Relaxed structures: P4/nmm SrTiN2(001) on P63/mmc Al5C3N(0001)

3 cells of SrTiN2(001) on 5 of Al5C3N(0001), with [110] along [1-100]; the film is strained by +5.0% and +1.0% in the plane and −1.9% along its normal. The learned potential PET-MAD placed the film on the substrate, for up to three pairs of terminations. DFT then relaxed up to 6 Å on each side of the interface, with the rest of the substrate held and the rest of the film rigid, and the same atoms of each slab alone.

The interface (50 Al, 30 C, 46 N, 18 Sr and 18 Ti atoms), relaxed in r2SCAN+rVV10:
162
Lattice="0 5.7543 0 -8.3056 -2.8772 0 0 0 56" pbc="T T F"
N -6.642 -0.003 7.376
N -3.32 -0.003 7.376
N -8.303 2.874 7.376
N -4.981 2.874 7.376
N -1.659 2.874 7.376
Al -6.643 -1.921 7.515
Al -8.304 0.956 7.515
Al -4.982 0.956 7.515
Al -1.66 0.956 7.515
Al -3.321 3.833 7.515
Al -6.643 -0.004 9.406
Al -3.321 -0.004 9.406
Al -8.304 2.873 9.406
Al -4.982 2.873 9.406
Al -1.66 2.873 9.406
C -6.642 -1.922 9.726
C -8.303 0.955 9.726
C -4.981 0.955 9.726
C -1.659 0.955 9.726
C -3.32 3.833 9.726
Al -6.644 -1.918 11.638
Al -4.983 0.959 11.638
Al -1.661 0.959 11.638
Al -3.322 3.836 11.638
Al 0 3.836 11.638
C -6.644 0 12.628
C -3.322 0 12.628
C 0 0 12.628
C -4.983 2.877 12.628
C -1.661 2.877 12.628
Al -4.983 -0.959 13.619
Al -6.644 1.918 13.619
Al -3.322 1.918 13.619
Al 0 1.918 13.619
Al -1.661 4.795 13.619
C -4.983 -0.959 15.535
C -6.644 1.918 15.535
C -3.322 1.918 15.535
C 0 1.918 15.535
C -1.661 4.795 15.535
Al -6.644 0 15.827
Al -3.322 0 15.827
Al 0 0 15.827
Al -4.983 2.877 15.827
Al -1.661 2.877 15.827
Al -4.983 -0.959 17.817
N -6.644 0 17.817
N -3.322 0 17.817
N 0 0 17.817
Al -6.644 1.918 17.817
Al -3.322 1.918 17.817
Al 0 1.918 17.817
N -4.983 2.877 17.817
N -1.661 2.877 17.817
Al -1.661 4.795 17.817
Al -6.644 0 19.807
Al -3.322 0 19.807
Al 0 0 19.807
Al -4.983 2.877 19.807
Al -1.661 2.877 19.807
C -4.983 -0.959 20.099
C -6.644 1.918 20.099
C -3.322 1.918 20.099
C 0 1.918 20.099
C -1.661 4.795 20.099
Al -8.25 -0.927 22.025
Al -5.044 -0.926 22.025
Al -3.352 1.851 22.011
Al -6.647 1.998 22.002
Al -1.636 4.728 22.011
C -6.647 0.01 23.044
C -3.336 -0.013 23.007
C -8.258 2.875 22.989
C -5.037 2.876 22.989
C -1.653 2.864 23.008
Al -1.559 0.911 23.863
Al -3.432 3.79 23.864
Al -8.152 1.044 24.063
Al -5.144 1.043 24.064
Al -6.648 -1.92 24.238
Al -3.307 0.015 25.628
Al -1.685 2.893 25.623
C -1.685 0.999 25.75
C -3.307 3.875 25.752
C -4.972 0.924 25.987
C -0.021 3.802 25.985
C -6.65 -2.021 26.218
Al -0.241 -0.039 26.499
Al -4.754 2.838 26.502
Al -6.651 -0.026 26.601
Sr -3.926 0.06 28.437
Sr -1.079 2.936 28.433
N -0.896 -0.039 28.535
N -4.106 2.838 28.535
N -6.654 0.056 28.609
Sr -6.654 2.987 28.735
Ti -1.1 -0.003 30.334
Ti -3.905 2.874 30.334
Ti -6.656 0.033 30.409
N -2.509 1.432 30.949
N -2.498 4.31 30.95
N -8.04 -1.435 31.032
N -5.272 -1.434 31.033
N -8.043 1.444 31.069
N -5.27 1.444 31.069
Ti -3.883 -0.003 31.651
Ti -6.656 2.881 31.688
Ti -1.123 2.875 31.651
Sr -6.656 0 33.541
N -3.887 -0.004 33.471
Sr -1.119 0.001 33.541
N -6.656 2.873 33.471
Sr -3.888 2.878 33.541
N -1.119 2.873 33.471
Sr -3.888 0.001 36.033
Sr -6.657 2.878 36.033
Sr -1.12 2.878 36.033
N -6.655 -0.004 36.104
N -1.118 -0.004 36.104
N -3.887 2.873 36.104
Ti -6.657 -0.004 37.92
Ti -1.12 -0.004 37.92
Ti -3.889 2.873 37.92
N -8.04 -1.442 38.563
N -5.272 -1.443 38.564
N -8.041 1.434 38.564
N -5.272 1.435 38.563
N -2.504 1.434 38.564
N -2.503 4.312 38.563
Ti -3.889 -0.002 39.205
Ti -6.657 2.875 39.205
Ti -1.12 2.875 39.205
N -3.887 -0.004 41.02
N -6.656 2.873 41.02
N -1.119 2.873 41.02
Sr -6.656 0 41.09
Sr -1.119 0.001 41.09
Sr -3.888 2.878 41.09
Sr -3.888 0.001 43.582
Sr -6.657 2.878 43.582
Sr -1.12 2.878 43.582
N -6.655 -0.004 43.653
N -1.118 -0.004 43.653
N -3.887 2.873 43.653
Ti -6.657 -0.002 45.469
Ti -1.119 -0.002 45.469
Ti -3.888 2.875 45.469
N -8.043 -1.44 46.107
N -5.275 -1.44 46.105
N -8.044 1.437 46.105
N -5.274 1.437 46.107
N -2.507 1.437 46.105
N -2.506 4.314 46.107
Ti -3.889 0 46.743
Ti -6.657 2.877 46.743
Ti -1.12 2.877 46.743
N -3.888 -0.007 48.547
N -6.657 2.87 48.547
N -1.12 2.87 48.547
Sr -6.652 0.01 48.651
Sr -1.115 0.01 48.651
Sr -3.884 2.887 48.651

The strained slab of P4/nmm SrTiN2(001) alone (36 N, 18 Sr and 18 Ti atoms), relaxed in r2SCAN+rVV10:
72
Lattice="0 5.7543 0 -8.3056 -2.8772 0 0 0 33.6" pbc="T T F"
Sr -3.898 0.017 6.738
Sr -6.667 2.893 6.734
Sr -1.129 2.892 6.739
N -6.666 -0.008 6.818
N -1.127 -0.007 6.817
N -3.899 2.87 6.817
Ti -6.666 -0.005 8.614
Ti -1.129 -0.005 8.613
Ti -3.897 2.872 8.613
N -8.05 -1.447 9.259
N -5.282 -1.447 9.259
N -8.051 1.43 9.259
N -5.281 1.43 9.259
N -2.514 1.43 9.255
N -2.512 4.308 9.255
Ti -3.898 -0.01 9.905
Ti -6.666 2.868 9.905
Ti -1.128 2.867 9.905
N -3.897 -0.014 11.711
N -6.665 2.863 11.711
N -1.128 2.863 11.711
Sr -6.666 -0.01 11.781
Sr -1.129 -0.01 11.781
Sr -3.897 2.867 11.781
N -6.665 -0.015 14.344
Sr -3.898 -0.009 14.273
N -1.128 -0.015 14.344
Sr -6.667 2.868 14.273
N -3.896 2.863 14.344
Sr -1.129 2.868 14.273
Ti -6.667 -0.014 16.16
Ti -1.13 -0.014 16.16
Ti -3.898 2.863 16.16
N -8.05 -1.452 16.803
N -5.282 -1.453 16.804
N -8.05 1.424 16.804
N -5.281 1.425 16.803
N -2.513 1.424 16.804
N -2.513 4.302 16.803
Ti -3.898 -0.012 17.445
Ti -6.667 2.865 17.445
Ti -1.129 2.865 17.445
Sr -6.666 -0.01 19.33
N -3.897 -0.014 19.26
Sr -1.129 -0.01 19.33
N -6.665 2.863 19.26
Sr -3.897 2.867 19.33
N -1.128 2.863 19.26
Sr -3.898 -0.009 21.822
Sr -6.667 2.868 21.822
Sr -1.129 2.868 21.822
N -6.665 -0.015 21.893
N -1.128 -0.015 21.893
N -3.896 2.863 21.893
Ti -6.666 -0.012 23.709
Ti -1.129 -0.012 23.709
Ti -3.897 2.865 23.709
N -8.052 -1.45 24.347
N -5.285 -1.451 24.346
N -8.053 1.426 24.346
N -5.284 1.427 24.347
N -2.516 1.426 24.346
N -2.515 4.304 24.347
Ti -3.898 -0.01 24.983
Ti -6.667 2.867 24.983
Ti -1.129 2.867 24.983
N -3.898 -0.018 26.788
N -6.666 2.86 26.788
N -1.129 2.859 26.788
Sr -6.662 -0.001 26.891
Sr -1.125 -0.001 26.891
Sr -3.893 2.877 26.891

The interface (50 Al, 30 C, 46 N, 18 Sr and 18 Ti atoms), relaxed in r2SCAN+rVV10:
162
Lattice="0 5.7543 0 -8.3056 -2.8772 0 0 0 56" pbc="T T F"
Al -6.645 -0.001 7.22
Al -3.323 -0.001 7.22
Al -4.984 2.876 7.22
Al -1.662 2.876 7.22
Al -0.001 5.753 7.22
C -4.984 -0.96 7.463
C -6.645 1.917 7.463
C -3.323 1.917 7.463
C -0.001 1.917 7.463
C -1.662 4.794 7.463
Al -8.302 -0.961 9.405
Al -4.98 -0.961 9.405
Al -6.641 1.916 9.405
Al -3.319 1.916 9.405
Al -1.658 4.793 9.405
C -6.644 -0.002 10.411
C -3.321 -0.002 10.411
C -4.983 2.875 10.411
C -1.66 2.875 10.411
C 0.001 5.753 10.411
Al -6.644 -1.919 11.396
Al -4.983 0.958 11.396
Al -1.661 0.958 11.396
Al -3.322 3.835 11.396
Al 0 3.835 11.396
C -6.644 -1.918 13.31
C -4.983 0.959 13.31
C -1.661 0.959 13.31
C -3.322 3.836 13.31
C 0 3.836 13.31
Al -6.644 0 13.602
Al -3.322 0 13.602
Al 0 0 13.602
Al -4.983 2.877 13.602
Al -1.661 2.877 13.602
Al -6.644 -1.918 15.592
N -6.644 0 15.592
N -3.322 0 15.592
N 0 0 15.592
Al -4.983 0.959 15.592
Al -1.661 0.959 15.592
N -4.983 2.877 15.592
N -1.661 2.877 15.592
Al -3.322 3.836 15.592
Al 0 3.836 15.592
Al -6.644 0 17.582
Al -3.322 0 17.582
Al 0 0 17.582
Al -4.983 2.877 17.582
Al -1.661 2.877 17.582
C -6.644 -1.918 17.874
C -4.983 0.959 17.874
C -1.661 0.959 17.874
C -3.322 3.836 17.874
C 0 3.836 17.874
Al -6.644 -1.918 19.79
Al -4.983 0.959 19.79
Al -1.661 0.959 19.79
Al -3.322 3.836 19.79
Al 0 3.836 19.79
C -6.644 0 20.781
C -3.322 0 20.781
C 0 0 20.781
C -4.983 2.877 20.781
C -1.661 2.877 20.781
Al -1.661 4.829 21.747
Al -8.253 -0.953 21.801
Al -5.009 -0.983 21.772
Al -6.619 1.894 21.772
Al -3.375 1.925 21.801
C -8.262 -0.95 23.742
C -5.008 -0.992 23.657
C -6.619 1.886 23.657
C -3.365 1.927 23.741
C -1.661 4.838 23.661
Al -1.661 2.884 23.908
Al -3.422 -0.03 24.006
Al -8.205 2.848 24.007
Al -6.54 0.038 24.172
Al -5.087 2.915 24.172
Al -1.661 4.811 25.635
Al -3.263 1.922 25.773
Al -0.058 1.921 25.774
N -1.661 2.95 25.973
N -3.258 0.01 26.102
N -0.063 0.01 26.103
N -6.661 -0.062 26.263
N -4.965 2.815 26.263
Al -4.837 -0.984 26.662
Al -6.789 1.894 26.662
Sr -1.658 5.016 28.522
N -4.554 -0.942 28.632
N -7.07 1.936 28.632
Sr -7.298 -0.861 28.688
Sr -4.325 2.016 28.687
N -1.658 1.852 28.843
Ti -4.456 -0.933 30.475
Ti -7.167 1.944 30.475
Ti -1.659 1.934 30.576
N -5.812 0.493 31.135
N -5.812 3.371 31.136
N -3.067 0.471 31.176
N -0.252 0.471 31.177
N -3.076 3.385 31.156
N -0.242 3.386 31.156
Ti -7.198 -0.948 31.803
Ti -4.424 1.929 31.803
Ti -1.659 4.805 31.793
N -7.196 -0.952 33.607
N -4.427 1.925 33.607
N -1.658 4.802 33.607
Sr -4.427 -0.948 33.677
Sr -7.196 1.93 33.677
Sr -1.659 1.93 33.677
N -4.427 -0.952 36.24
Sr -7.197 -0.947 36.169
N -7.195 1.925 36.24
Sr -4.428 1.93 36.169
N -1.658 1.925 36.24
Sr -1.659 4.807 36.169
Ti -4.428 -0.952 38.056
Ti -7.197 1.925 38.056
Ti -1.66 1.925 38.056
N -5.812 0.486 38.7
N -3.043 0.487 38.699
N -0.275 0.486 38.7
N -5.811 3.364 38.699
N -3.043 3.364 38.7
N -0.274 3.364 38.699
Ti -7.197 -0.95 39.342
Ti -4.428 1.927 39.342
Ti -1.66 4.804 39.342
N -7.196 -0.952 41.156
Sr -4.427 -0.948 41.227
Sr -7.196 1.93 41.227
N -4.427 1.925 41.156
Sr -1.659 1.93 41.227
N -1.658 4.802 41.156
Sr -7.197 -0.947 43.718
Sr -4.428 1.93 43.718
Sr -1.659 4.807 43.718
N -4.427 -0.952 43.789
N -7.195 1.925 43.789
N -1.658 1.925 43.789
Ti -4.427 -0.95 45.605
Ti -7.196 1.927 45.605
Ti -1.659 1.927 45.605
N -5.815 0.489 46.242
N -3.045 0.489 46.243
N -0.278 0.489 46.242
N -5.814 3.366 46.243
N -3.046 3.366 46.242
N -0.277 3.366 46.243
Ti -7.197 -0.948 46.879
Ti -4.428 1.929 46.879
Ti -1.66 4.806 46.879
N -7.196 -0.955 48.684
N -4.428 1.922 48.684
N -1.659 4.799 48.684
Sr -4.423 -0.938 48.787
Sr -7.192 1.939 48.787
Sr -1.655 1.939 48.787
